Relaxed structures: P42/nmc HfO2(101) on Fm-3m ZrO2(111)

1 cell of HfO2(101) on 2 of ZrO2(111), with [010] along [10-1]; the film is strained by +0.8% and −0.7% in the plane and +0.4% along its normal. The learned potential PET-MAD placed the film on the substrate, for up to three pairs of terminations. DFT then relaxed up to 6 Å on each side of the interface, with the rest of the substrate held and the rest of the film rigid, and the same atoms of each slab alone.

The strained slab of P42/nmc HfO2(101) alone (14 Hf and 28 O atoms), relaxed in r2SCAN+rVV10:
42
Lattice="3.5926 0 0 0 6.2226 0 0 0 33.6" pbc="T T F"
O 1.936 3.116 7.132
O 3.578 0.302 7.373
Hf 1.8 1.272 7.993
Hf 3.474 4.328 8.077
O 1.737 5.155 8.676
O 0.072 2.45 8.897
O 1.849 1.076 10.049
O 3.545 4.569 10.32
Hf 3.564 2.321 10.941
Hf 1.742 5.434 10.918
O 1.774 3.165 11.527
O 0.024 0.458 11.806
O 1.791 5.275 12.989
O 3.586 2.597 13.289
Hf 3.588 0.327 13.867
Hf 1.788 3.424 13.88
O 1.791 1.149 14.466
O 3.587 4.698 14.76
O 1.791 3.261 15.933
O 3.586 0.583 16.233
Hf 1.788 1.41 16.824
Hf 3.588 4.535 16.811
O 1.791 5.357 17.41
O 3.587 2.684 17.703
O 1.791 1.247 18.876
O 3.586 4.792 19.176
Hf 3.588 2.521 19.754
Hf 1.788 5.618 19.767
O 1.791 3.343 20.353
O 3.587 0.67 20.646
O 1.791 5.487 21.828
O 3.587 2.778 22.105
Hf 3.59 0.505 22.721
Hf 1.789 3.626 22.688
O 1.795 1.368 23.323
O 3.586 4.861 23.584
O 1.786 3.493 24.732
O 0 0.781 24.965
Hf 1.804 1.629 25.557
Hf 3.584 4.67 25.646
O 1.793 5.621 26.273
O 3.572 2.804 26.491
